Relaxed structures: amorphous Si82Zr18 oxynitride with 31% N

A learned potential made each cell by melting and quenching, and DFT then relaxed it at 0 K.

A cell of the glass, with its volume free (N20O44Si30Zr7), relaxed in r2SCAN+rVV10:
101
Lattice="10.8798 0 0 0 10.8798 0 0 0 10.8798" pbc="T T T"
O 5.458 6.842 0.024
Zr 7.747 5.599 0.231
N 9.758 4.777 0.342
N 4.812 2.23 0.453
N 7.183 3.547 0.524
Si 1.067 1.652 0.844
O 9.827 9.434 0.864
Si 10.816 5.895 1.049
O 7.843 7.57 1.025
Si 0.521 9.561 0.985
Zr 7.956 10.371 1.002
O 2.199 2.917 1.118
O 3.928 8.635 1.187
Si 4.729 7.252 1.448
O 9.066 0.963 1.501
O 1.088 0.123 1.63
O 1.179 5.316 1.88
O 1.359 8.477 1.946
O 4.236 5.767 1.987
Si 5.05 1.867 2.124
N 6.338 0.753 2.215
Si 7.181 3.633 2.234
O 0.149 2.403 2.282
O 9.903 6.563 2.392
Zr 3.32 10.079 2.443
N 7.044 5.367 2.468
O 3.64 1.173 2.613
Si 9.529 1.837 2.739
O 5.649 7.684 2.725
N 5.57 3.343 2.896
Zr 7.674 7.376 2.927
O 8.479 3.039 3.009
Si 5.368 5.073 3.041
O 7.646 9.591 2.988
Zr 1.431 3.776 3.258
Si 6.47 10.628 3.535
Si 1.2 8.394 3.577
O 10.87 9.444 3.642
N 4.872 9.96 3.855
O 9.563 0.868 4.019
Si 10.35 6.203 3.967
O 2.703 8.79 4.02
O 10.725 4.673 4.182
O 0.82 7.034 4.323
N 5.101 5.791 4.541
O 1.176 2.386 4.626
O 9.066 6.94 4.743
Si 10.274 10.475 4.729
O 3.115 3.999 4.879
Zr 4.722 7.951 4.905
O 6.881 8.076 4.991
O 6.523 0.348 5.089
Si 4.922 10.842 5.396
O 4.087 1.362 5.552
Si 4.102 5.195 5.731
Si 8.325 8.195 5.743
N 9.269 9.556 5.744
N 0.623 0.088 5.779
Si 0.814 1.768 6.077
Si 3.449 2.766 6.06
N 3.556 6.693 6.39
N 4.517 9.518 6.367
N 4.531 3.885 6.831
N 10.255 2.057 6.888
N 2.091 2.462 7.058
O 8.05 7.815 7.281
Zr 10.246 10.543 7.418
O 1.908 5.09 7.555
Si 2.536 6.564 7.754
Si 9.111 2.146 7.988
Si 4.748 9.546 8.024
N 8.471 0.643 8.135
O 1.327 7.6 8.14
O 5.889 10.682 8.197
Si 1.957 3.655 8.318
O 1.003 0.017 8.4
Si 4.89 3.883 8.508
O 5.355 8.117 8.58
Si 8.445 8.033 8.83
O 10.026 8.557 8.821
O 5.573 5.357 8.851
O 3.483 9.994 8.915
O 6.027 2.823 8.988
Si 7.235 10.863 9.043
O 8.983 3.272 9.12
O 3.334 6.612 9.208
N 3.386 3.502 9.322
O 0.672 3.82 9.273
Si 4.928 6.765 9.349
O 8.17 6.61 9.463
Si 0.582 8.031 9.532
Si 2.103 10.595 9.521
O 7.725 9.334 9.559
Si 10.242 3.521 10.183
N 1.307 9.32 10.371
N 7.037 0.781 10.478
N 2.301 1.078 10.503
Si 6.345 2.332 10.545
Si 3.276 2.468 10.715
O 0.287 6.934 10.698
O 10.673 2.053 10.754

A cell of the glass, with its volume free (N20O44Si31Zr6), relaxed in r2SCAN+rVV10:
101
Lattice="10.9615 0 0 0 10.9615 0 0 0 10.9615" pbc="T T T"
N 3.03 2.947 0.006
Zr 0.866 3.009 0.037
Si 5.287 5.538 0.019
O 7.778 1.882 0.329
O 9.005 9.989 0.307
O 6.795 4.841 0.421
O 2.961 10.378 0.431
O 3.417 7.837 0.547
N 8.877 7.09 0.561
Si 10.528 6.155 0.775
Si 1.57 0.103 1.062
O 9.899 4.724 1.257
O 10.227 2.244 1.426
N 4.489 5.573 1.517
Si 2.77 2.841 1.729
O 5.761 3.002 1.672
O 1.635 4.142 1.699
Si 7.167 2.245 1.751
Zr 2.212 6.073 1.777
N 0.472 7.2 1.794
N 1.867 1.504 1.882
O 0.71 9.897 1.855
O 6.727 7.625 2.061
Zr 4.852 8.07 2.095
Si 8.294 7.331 2.328
Si 9.928 3.533 2.403
Si 5.051 4.246 2.484
O 7.138 0.86 2.598
O 8.174 3.353 2.614
Si 0.016 8.676 2.747
O 5.265 9.857 2.784
N 9.274 8.519 2.948
N 3.652 3.458 3.046
N 8.515 5.997 3.315
O 3.345 7.407 3.288
Si 6 0.149 3.524
O 4.956 1.323 3.793
N 10.697 3.749 3.787
N 6.006 4.635 3.834
Si 7.728 4.613 3.788
O 1.797 5.665 4.007
Si 3.847 2.363 4.32
N 0.4 8.639 4.385
Si 2.893 6.685 4.708
O 2.606 1.448 4.76
Si 0.488 4.786 4.786
Zr 9.347 7.515 4.895
O 6.605 10.706 4.973
O 8.164 3.813 5.136
O 4.177 5.969 5.324
O 7.211 7.266 5.343
Si 5.178 4.718 5.373
O 10.561 5.995 5.414
N 4.333 3.275 5.697
Si 1.328 8.886 5.723
O 2.405 7.656 5.857
O 2.255 10.192 5.918
O 1.391 4.079 5.99
O 9.054 9.13 6.142
Si 2.891 0.647 6.159
Si 6.222 0.343 6.444
Si 7.404 3.519 6.549
N 6.313 4.922 6.639
N 4.522 0.644 6.669
N 6.566 2.053 6.714
Si 6.909 6.57 6.731
Si 4.877 2.309 7.025
Si 1.387 3.068 7.243
O 0.525 8.921 7.163
O 2.29 1.714 7.251
O 10.881 2.373 7.302
O 8.443 6.362 7.342
O 6.949 10.387 7.548
N 8.552 3.577 7.786
O 6.033 7.528 7.753
Zr 8.842 9.776 7.848
O 10.683 5.122 8.135
Si 9.1 5.142 8.17
Si 9.636 2.365 8.298
O 4.479 2.817 8.501
O 1.52 6.858 8.465
O 9.19 0.802 8.622
Si 0.807 8.323 8.648
N 1.934 3.944 8.707
Si 1.037 5.433 9.029
Si 6.051 8.142 9.252
N 10.202 8.509 9.299
O 2.032 9.09 9.41
Si 3.494 3.614 9.514
O 7.637 8.73 9.482
O 8.657 5.436 9.677
O 4.761 9.08 9.666
O 10.142 2.755 9.798
O 4.342 5.004 9.785
N 6.18 6.889 10.381
Si 3.271 9.102 10.435
Si 9.04 8.59 10.485
N 0.774 5.528 10.688
Si 7.657 6.049 10.729
O 0.606 0.691 10.768
Zr 9.482 0.942 10.89

A cell of the glass, with its volume free (N20O44Si30Zr7), relaxed in r2SCAN+rVV10:
101
Lattice="10.8528 0 0 0 10.8528 0 0 0 10.8528" pbc="T T T"
O 7.809 9.576 0.027
O 4.884 0.461 0.075
O 3.229 4.198 0.129
Zr 7.291 4.559 0.289
Zr 7.098 0.558 0.382
O 1.316 8.368 0.467
O 5.475 3.758 0.705
O 9.958 4.633 0.799
N 0.673 0.179 1.054
O 7.695 2.582 1.271
Si 3.999 3.853 1.513
O 3.743 2.226 1.577
O 3.846 9.421 1.9
O 10.757 6.802 1.969
Si 1.163 7.801 1.99
Si 10.686 5.19 2.13
O 7.244 5.331 2.065
O 1.375 4.652 2.188
O 5.321 7.216 2.341
Zr 4.265 0.485 2.429
O 6.498 0.718 2.379
N 2.579 7.033 2.569
Si 3.969 8.03 2.723
Si 7.203 2.208 2.761
Si 0.919 10.69 2.779
O 0.816 9.068 2.917
Si 6.594 6.457 3.005
N 3.925 4.632 3.055
O 7.789 7.499 3.244
Si 2.374 5.433 3.253
N 2.382 0.386 3.384
O 9.85 4.786 3.418
O 8.573 2.022 3.573
N 6.091 2.995 3.724
N 10.646 0.25 4.004
Si 5.207 4.392 4.235
O 4.098 8.498 4.284
N 4.602 0.852 4.534
Si 9.804 1.642 4.467
N 6.171 5.782 4.528
O 8.707 9.394 4.479
Si 8.579 7.794 4.587
O 1.607 5.36 4.664
Si 2.99 0.659 4.917
O 10.053 7.154 4.903
Si 5.501 2.135 5.131
N 10.709 2.787 5.181
Si 9.934 10.103 5.214
Zr 10.477 4.909 5.3
O 9.11 0.673 5.743
O 2.437 1.948 5.706
N 4.792 3.613 5.743
Si 3.984 8.907 5.806
O 8.452 4.818 5.934
Si 7.189 5.84 6.014
O 2.893 10.188 6.028
O 6.624 1.502 6.101
N 7.993 7.395 6.181
Si 0.984 2.286 6.315
O 5.485 9.186 6.326
N 10.515 9.202 6.557
O 3.262 7.77 6.683
Si 9.727 7.575 6.777
Si 7.899 0.933 6.855
O 10.777 6.231 6.995
O 5.98 5.585 7.125
O 0.72 0.921 7.195
O 0.984 3.658 7.169
Si 4.772 4.459 7.248
O 8.549 2.1 7.728
N 3.176 5.144 7.712
Si 6.231 9.515 7.722
N 7.69 10.354 7.686
Zr 1.265 10.015 7.785
Si 3.129 6.814 7.989
Si 1.938 4.135 8.426
O 5.174 3.529 8.498
Si 0.229 6.518 8.629
O 1.674 7.352 8.569
O 6.703 8.232 8.638
O 5.07 10.316 8.554
N 9.786 7.641 8.659
O 2.624 2.76 8.948
O 4.34 7.125 8.968
Si 8.241 2.299 9.299
N 0.641 4.986 9.346
Zr 8.89 9.481 9.256
N 0.111 10.326 9.564
O 6.676 1.961 9.744
N 8.735 3.849 9.678
Si 5.71 7.491 9.737
N 2.688 10.093 9.694
Zr 4.313 2.643 10.024
Si 4.345 10.02 10.001
N 8.944 0.969 10.188
Si 10.349 3.974 10.199
O 0.221 2.491 10.37
O 6.488 6.262 10.376
Si 10.602 0.93 10.587
O 5.136 8.733 10.637
Si 1.357 9.868 10.724

A cell of the glass, with its volume free (N20O46Si31Zr7), relaxed in r2SCAN+rVV10:
104
Lattice="11.0177 0 0 0 11.0177 0 0 0 11.0177" pbc="T T T"
N 2.582 4.38 0.148
O 8.603 0.543 0.263
O 0.187 0.234 0.686
O 9.244 5.387 0.755
Si 10.464 4.345 0.855
N 5.008 4.846 0.914
N 2.658 1.492 0.971
O 7.262 3.664 1.035
Si 3.624 8.371 1.036
Si 7.665 5.298 1.066
Si 1.658 0.13 1.251
Si 3.459 5.315 1.408
Si 0.98 6.706 1.362
N 2.712 6.885 1.358
N 2.477 9.647 1.395
O 5.077 2.146 1.591
O 10.014 3.006 1.625
Si 8.203 0.053 1.753
Si 5.793 3.583 1.759
O 0.533 5.154 1.821
O 9.085 9.701 1.857
O 6.643 10.807 1.898
N 4.935 8.506 2.11
Si 3.764 1.556 2.328
N 0.105 7.797 2.35
N 7.231 5.806 2.582
Si 5.5 9.986 2.76
O 8.775 1.099 2.896
Si 9.655 8.614 2.871
N 4.162 0.059 3.044
O 1.488 0.196 2.986
Si 9.533 2.536 3.091
O 3.509 5.138 3.073
Si 2.795 10.065 3.068
N 3.08 2.647 3.501
N 5.81 3.675 3.474
O 8.484 7.909 3.648
O 8.598 3.64 3.921
Si 7.193 4.658 3.871
Zr 6.526 7.489 3.853
Si 0.853 8.208 3.851
Si 4.186 3.928 3.958
N 10.913 2.286 4.084
O 10.596 9.411 4.061
N 2.328 8.952 4.207
N 6.076 9.466 4.236
Si 1.587 2.683 4.348
Zr 0.123 0.224 4.946
O 1.289 4.2 4.98
N 0.725 7.214 5.143
N 6.843 5.624 5.173
O 1.697 1.496 5.515
O 4.103 4.134 5.538
Si 1.071 5.685 5.704
O 9.598 0.982 6.049
Zr 10.226 3.357 6.137
O 6.179 7.795 6.101
O 7.048 0.128 6.191
Zr 5.645 9.768 6.244
O 3.595 10.226 6.274
O 2.516 6.103 6.358
Zr 2.119 8.523 6.352
Si 7.082 6.517 6.55
O 8.642 6.989 6.637
O 0.973 10.271 6.559
N 10.788 5.288 6.689
Si 8.389 0.36 7.009
O 6.021 2.996 7.012
Si 4.497 3.558 7.001
O 8.508 3.661 6.955
O 3.626 2.216 7.284
Zr 2.563 0.586 7.374
Si 9.892 6.435 7.515
O 8.942 9.973 7.59
O 0.272 2.73 7.677
Si 7.389 2.925 7.877
Si 3.129 6.081 7.892
N 3.29 7.776 7.971
O 10.579 7.879 8.016
O 7.993 1.44 8.147
N 4.3 4.871 8.098
O 6.742 6.206 8.152
O 5.372 9.479 8.294
O 1.83 5.53 8.734
Si 9.499 8.941 8.698
O 9.229 5.782 8.873
O 2.92 10.32 8.872
Si 3.971 9.026 8.959
Si 0.31 2.636 9.292
O 7.102 3.624 9.29
Si 7.86 6.537 9.315
O 8.264 8.109 9.379
O 1.874 2.16 9.539
O 10.33 1.421 9.586
Zr 5.389 4.412 9.864
O 10.179 9.815 9.863
O 4.4 2.701 10.074
Si 1.345 5.17 10.206
N 0.071 3.994 10.297
O 4.053 8.43 10.476
Si 10.032 0.224 10.599
Si 2.918 2.664 10.731
O 7.093 6.022 10.672
O 0.673 6.57 10.776

A cell of the glass, with its volume free (N20O44Si30Zr7), relaxed in r2SCAN+rVV10:
101
Lattice="11.0685 0 0 0 11.0685 0 0 0 11.0685" pbc="T T T"
O 4.357 0.127 0.15
Si 0.339 1.82 0.232
O 9.878 10.095 0.202
Zr 4.015 3.926 0.358
O 3.772 6.399 0.481
N 1.904 1.295 0.713
O 5.051 8.522 0.684
Si 8.555 1.407 0.832
O 7.893 2.838 1.107
N 1.246 5.614 1.106
N 9.942 7.077 1.144
O 10.147 1.513 1.263
Si 8.262 4.398 1.419
O 7.542 0.311 1.499
O 4.154 2.255 1.639
Zr 9.192 8.928 1.617
Zr 5.537 0.492 1.722
O 9.843 4.594 1.848
Si 2.749 6.096 1.765
O 7.345 8.344 1.818
Si 10.832 5.892 1.933
Si 5.784 8.309 2.132
Si 2.703 1.594 2.191
N 3.602 4.759 2.351
N 7.353 4.737 2.805
O 3.308 0.289 2.948
O 5.427 9.75 2.902
O 2.48 7.109 3.031
O 5.309 7.076 3.021
N 1.886 2.624 3.288
O 9.736 9.701 3.332
O 0.12 6.234 3.459
O 5.771 1.271 3.561
Si 3.011 3.923 3.756
Zr 5.663 5.223 3.803
O 10.158 3.336 3.987
O 10.903 0.84 4.064
Si 0.363 2.368 4.188
Si 1.53 6.489 4.236
O 8.145 0.528 4.33
Si 9.628 10.929 4.372
O 4.441 3.669 4.468
Zr 8.639 4.5 4.538
Zr 4.391 10.625 4.483
N 2.096 4.957 4.809
Si 6.795 1.335 4.858
O 6.882 5.655 5.298
O 9.438 6.37 5.259
O 3.136 9.395 5.302
N 7.35 2.833 5.417
N 1.15 7.5 5.564
O 0.793 2.734 5.708
N 5.696 0.391 5.871
O 9.762 10.397 5.901
Si 1.309 4.2 6.181
Si 10.73 6.762 6.245
Si 2.424 8.369 6.356
O 8.803 4.414 6.727
O 0.264 5.301 6.705
Zr 7.887 6.493 6.919
O 6.328 7.732 6.931
Si 8.055 2.994 6.951
O 3.667 7.477 6.972
Si 8.939 10.816 7.221
N 9.845 7.543 7.417
O 7.433 10.195 7.377
N 8.681 1.434 7.486
O 2.097 3.686 7.472
Si 5.949 10.88 7.467
O 1.87 9.186 7.624
Si 5.003 8.043 7.756
O 4.89 9.692 7.863
O 4.573 3.675 7.989
N 7.343 3.228 8.61
O 7.161 5.795 8.613
N 9.724 10.13 8.561
N 6.045 1.073 8.668
Si 3.07 3.588 8.703
Si 10.058 8.462 8.795
Si 7.698 1.568 8.909
Si 5.348 2.653 9.037
Si 1.851 9.281 9.238
O 5.019 7.424 9.285
O 0.427 8.594 9.595
O 2.282 10.808 9.555
N 3.644 2.216 9.689
Si 7.146 4.607 9.689
O 0.052 0.98 9.944
O 9.016 7.724 9.858
N 2.521 4.583 9.967
O 10.778 5.678 9.998
Si 9.854 11.038 9.962
N 8.52 1.025 10.243
O 2.845 8.42 10.179
N 5.742 3.83 10.395
Si 3.054 0.797 10.505
Si 0.982 4.841 10.639
Si 4.201 7.721 10.639
Si 9.454 6.398 10.702
O 0.314 3.375 10.921
N 8.181 5.207 10.949

A cell of the glass, with its volume free (N20O44Si31Zr6), relaxed in r2SCAN+rVV10:
101
Lattice="11.0313 0 0 0 11.0313 0 0 0 11.0313" pbc="T T T"
O 3.963 9.621 0.006
Si 8.93 3.059 0.299
O 3.879 6.651 0.547
O 5.618 3.672 0.581
O 2.849 3.784 0.625
Si 10.589 7.538 1.047
O 9.797 4.184 1.212
O 8.139 2.121 1.311
N 1.099 1.845 1.435
O 9.169 6.761 1.393
O 10.453 9.115 1.497
O 3.863 1.536 1.557
Si 4.353 9.705 1.565
Si 2.632 2.571 1.656
O 0.708 6.764 1.971
Si 4.537 6.829 2.009
Si 6.069 4.101 2.088
Si 9.063 5.327 2.135
N 5.365 8.332 2.05
O 7.996 9.673 2.144
O 7.611 4.617 2.319
O 2.94 9.823 2.335
N 5.51 10.797 2.293
O 5.287 5.475 2.442
Si 9.537 9.941 2.564
Si 4.981 1.327 2.756
Si 6.508 9.449 2.779
Si 0.387 1.351 2.944
N 6.041 2.643 2.939
O 3.245 6.965 2.941
N 9.902 0.557 2.998
O 2.726 3.272 3.079
Zr 8.057 2.182 3.301
Si 1.688 6.847 3.317
O 9.581 5.608 3.639
O 0.123 2.815 3.712
O 1.356 0.271 3.779
Si 2.3 9.899 3.83
N 1.379 8.431 3.977
O 9.766 9.209 4.049
N 4.193 1.465 4.315
N 1.677 5.461 4.43
N 6.622 9.189 4.444
O 7.728 0.59 4.494
Si 3.379 2.941 4.534
Si 0.813 3.926 4.788
O 8.306 3.317 4.925
O 4.204 4.296 4.893
Si 0.023 8.577 4.933
N 3.454 9.966 5.086
Si 9.741 5.855 5.243
Zr 9.88 0.048 5.431
Si 3.125 5.43 5.501
O 10.637 7.159 5.478
Si 7.121 10.465 5.478
Si 4.166 0.374 5.6
N 2 2.942 5.565
Zr 5.028 8.568 5.605
N 3.958 6.894 5.712
N 10.546 4.445 5.805
O 0.207 9.755 6.011
Si 9.36 3.254 6.146
O 8.387 6.224 6.056
O 10.074 1.81 6.209
N 5.721 10.9 6.34
O 8.402 10.224 6.432
N 3.79 1.185 7.083
O 3.086 4.958 7.096
N 6.274 7.623 7.094
Si 7.812 6.994 7.404
Zr 2.287 2.422 7.552
O 8.701 3.545 7.585
Zr 4.735 6.361 7.611
Si 5.196 0.561 7.888
O 1.062 0.873 7.86
O 0.435 7.071 8.097
O 8.94 7.902 8.171
O 7.637 5.71 8.461
O 5.957 1.716 8.727
O 10.753 9.695 8.699
Si 10.415 8.137 8.818
O 4.933 10.252 8.768
Si 8.744 4.534 8.866
O 2.367 9.814 8.877
Si 1.008 10.663 8.883
N 3.866 7.664 9.035
O 3.577 3.108 9.179
O 10.303 4.971 9.194
Si 0.471 6.094 9.427
Si 3.792 9.319 9.448
O 4.772 5.309 9.492
Zr 5.855 3.488 9.741
O 1.22 2.821 9.83
N 2.041 5.484 9.821
Si 2.457 3.848 10.115
N 7.954 3.776 10.143
Si 3.564 6.362 10.062
O 0.868 0.238 10.383
N 10.846 7.402 10.394
O 9.999 2.058 10.635
Si 0.503 1.713 10.865
